Relaxed structures from a DFT study of the aqueous cleavage of the Y-O bond of Y(OH)F(H2O)-OY(OH)2(H2O) (a cluster model of Y2O3) by H3PO4; 3 further explicit waters

They can include metastable forms and fragments. Learned potentials proposed many of the starting structures.

The reactants' complex (1 F, 16 H, 13 O, 1 P and 2 Y atoms, singlet), relaxed in B3LYP-D4 in a continuum of water:
33
pbc="F F F"
O 1.872 3.88 -1.099
Y 0.951 2.031 -0.668
O -0.977 1.767 -1.981
O 2.299 0.828 0.788
O -0.524 2.144 1.008
Y -0.832 0.473 2.468
O 1.247 0.7 3.149
O -2.749 0.069 1.085
F -1.997 0.888 4.156
O -1.9 -0.539 -1.318
P -1.165 -1.885 -1.408
O -1.452 -2.756 -0.197
O -1.738 -2.649 -2.731
O 0.323 -1.741 -1.72
O 1.647 0.424 -2.233
O -0.262 -1.71 1.895
O 2.02 -1.839 0.348
H 1.806 4.768 -0.724
H -1.36 0.843 -1.797
H 1.971 0.842 1.756
H 2.341 -0.136 0.569
H -2.698 -2.79 -2.697
H 1.429 -1.903 -0.454
H -3.367 -0.619 1.376
H 1.545 1.359 3.791
H -0.868 1.833 -2.942
H -0.8 -2.129 1.15
H 1.114 -0.428 -2.098
H 2.581 0.165 -2.216
H 0.663 -1.798 1.566
H -1.337 2.62 0.776
H -2.475 -0.183 0.147
H 2.692 -2.53 0.257

The products' complex (1 F, 16 H, 13 O, 1 P and 2 Y atoms, singlet), relaxed in B3LYP-D4 in a continuum of water:
33
pbc="F F F"
O -2.845 -2.347 1.821
Y -1.469 -1.479 0.504
O 0.484 -2.379 1.428
O -2.77 0.049 -0.752
O -2.018 -3.154 -1.108
Y 2.547 1.076 0.634
O 2.765 1.18 -1.808
O 2.38 -1.113 0.26
F 4.458 1.786 1.136
O 0.986 2.579 0.031
P -0.176 2.545 -0.976
O -0.243 4.008 -1.677
O 0.119 1.595 -2.129
O -1.505 2.294 -0.275
O 0.114 -0.958 -1.206
O 1.421 0.86 2.526
O -1.001 0.456 1.711
H -3.467 -2.858 2.346
H 0.58 -2.404 2.392
H -3.715 0.128 -0.554
H -2.372 0.969 -0.656
H 3.08 0.371 -2.239
H 1.029 -1.035 -0.817
H 3.099 -1.629 -0.129
H 1.324 -1.931 1.045
H -2.875 -3.609 -1.072
H 1.827 1.31 -2.121
H 0.071 -0.043 -1.593
H -0.467 4.721 -1.057
H 1.698 0.199 3.175
H -1.179 1.237 1.131
H -1.825 -3.017 -2.05
H -0.054 0.59 2.076

An intermediate (1 F, 16 H, 13 O, 1 P and 2 Y atoms, singlet), relaxed in B3LYP-D4 in a continuum of water:
33
pbc="F F F"
O 0.044 -3.26 -0.108
Y -0.687 -1.424 -1.418
O -1.81 -2.612 -2.793
O -0.005 -0.26 -3.425
O -1.098 0.742 -0.861
Y -0.1 1.595 0.952
O 0.626 2.178 3.224
O -1.765 3.19 1.528
F 1.353 2.641 -0.23
O -0.912 -0.254 2.145
P 0.506 -0.858 2.496
O 0.898 -0.436 3.91
O 0.552 -2.363 2.262
O 1.406 -0.074 1.459
O -2.272 -1.558 0.354
O 1.979 1.349 -2.436
O 1.635 -1.004 -1.016
H 0.261 -2.936 0.836
H -1.815 -1.084 1.125
H 0.295 -0.791 -4.178
H 0.716 0.389 -3.235
H 0.768 1.303 3.687
H -2.288 3.66 0.859
H -1.669 3.8 2.277
H -2.043 -2.48 -3.72
H 0.002 2.676 3.775
H 0.841 -3.711 -0.425
H -2.466 -2.455 0.666
H -1.12 1.342 -1.621
H 1.785 1.926 -1.653
H 1.656 -0.709 -0.058
H 2.781 1.7 -2.851
H 1.944 -0.223 -1.528

An intermediate (1 F, 16 H, 13 O, 1 P and 2 Y atoms, singlet), relaxed in B3LYP-D4 in a continuum of water:
33
pbc="F F F"
O 0.643 3.64 -2.468
Y 0.55 1.959 -1.251
O -1.184 0.496 -1.897
O 2.257 1.972 0.349
O -0.745 2.152 0.551
Y -0.885 0.443 2.032
O 1.36 0.22 1.985
O -3.283 0.234 1.709
F -1.244 1.435 3.865
O -0.06 -3.211 1.225
P 0.075 -2.249 0.053
O -0.886 -1.042 0.252
O 1.566 -1.59 0.109
O -0.046 -2.885 -1.313
O 1.85 0.135 -2.029
O -1.004 -1.693 3.155
O 0.093 -1.362 -3.465
H 0.662 4.449 -2.986
H -0.908 -0.075 -2.65
H 1.995 1.288 1.071
H 3.151 1.739 0.055
H 1.61 -0.923 0.875
H 0.066 -1.864 -4.291
H -3.582 -0.132 0.861
H 1.856 0.043 2.797
H -1.205 -0.131 -1.116
H -0.518 -1.802 3.986
H 1.366 -0.361 -2.734
H 1.896 -0.515 -1.283
H -0.636 -2.378 2.513
H -0.977 3.038 0.863
H -3.865 0.99 1.887
H 0.032 -2.021 -2.71

An intermediate (1 F, 16 H, 13 O, 1 P and 2 Y atoms, singlet), relaxed in B3LYP-D4 in a continuum of water:
33
pbc="F F F"
O 2.205 1.575 -3.001
Y 1.173 0.514 -1.508
O 1.698 -1.659 -2.491
O 2.732 0.124 0.009
O -0.097 -1.03 0.006
Y -0.386 -0.361 2.368
O 0.281 1.851 2.01
O -1.056 -2.664 2.409
F -0.558 -0.278 4.452
O -2.31 0.293 1.509
P -3.004 0.492 0.136
O -2.539 1.935 -0.402
O -2.447 -0.565 -0.845
O -4.504 0.521 0.225
O 0.058 2.19 -0.504
O 1.894 -0.849 2.176
O -0.837 0.13 -2.814
H 2.677 2.005 -3.719
H 1.995 -2.364 -1.894
H 1.178 2.083 2.294
H 3.686 0.125 -0.14
H 0.228 2.063 1.002
H -1.575 -3 3.157
H -1.475 -3.029 1.612
H 1.02 -2.068 -3.053
H 0.216 -1.942 -0.105
H 2.47 -0.593 2.912
H 0.261 3.092 -0.79
H -1.528 2.04 -0.461
H 2.316 -0.455 1.303
H -1.568 -0.083 -2.162
H -1.057 -0.987 -0.361
H -1.145 0.892 -3.327

An intermediate (1 F, 16 H, 13 O, 1 P and 2 Y atoms, singlet), relaxed in B3LYP-D4 in a continuum of water:
33
pbc="F F F"
O 2.264 1.594 -3.024
Y 1.122 0.595 -1.591
O 1.756 -1.517 -2.517
O 2.404 0.519 0.224
O -0.26 -1.008 -0.275
Y -0.677 -0.245 2.136
O 0.884 1.589 2.078
O -0.899 -2.6 2.637
F -1.082 0.252 4.138
O -2.816 -0.783 1.453
P -2.985 0.335 0.371
O -1.796 1.294 0.79
O -2.639 -0.286 -1.011
O -4.328 1.023 0.387
O -0.09 2.427 -0.738
O 1.565 -1.15 2.064
O -0.93 0.428 -2.862
H 2.817 1.925 -3.738
H 2.583 -1.612 -3.016
H 1.548 1.354 1.358
H 3.337 0.772 0.191
H 0.485 2.429 1.806
H -0.351 -3.002 3.33
H -1.804 -2.907 2.802
H 1.643 -2.343 -2.021
H 0.002 -1.94 -0.329
H 2.036 -0.632 1.336
H -0.521 2.988 -1.399
H -0.835 2.038 -0.156
H 1.628 -2.085 1.819
H -1.687 0.262 -2.22
H -1.202 -0.932 -0.652
H -1.168 1.217 -3.372

A reactant or product on its own (1 F, 5 H, 6 O, 1 P and 1 Y atoms, singlet), relaxed in B3LYP-D4 in a continuum of water:
14
pbc="F F F"
O 1.116 2.846 -0.833
P 1.196 1.641 0.056
O 1.627 2.228 1.516
O 2.21 0.571 -0.336
O -0.194 0.968 0.286
Y -1.075 -0.982 0.231
O 1.031 -1.691 -0.327
O -2.725 -0.978 -1.412
F -1.691 -1.448 2.142
H 1.758 1.533 2.182
H 1.62 -0.844 -0.339
H 1.491 -2.366 0.197
H -3.663 -1.124 -1.204
H -2.701 -0.354 -2.158
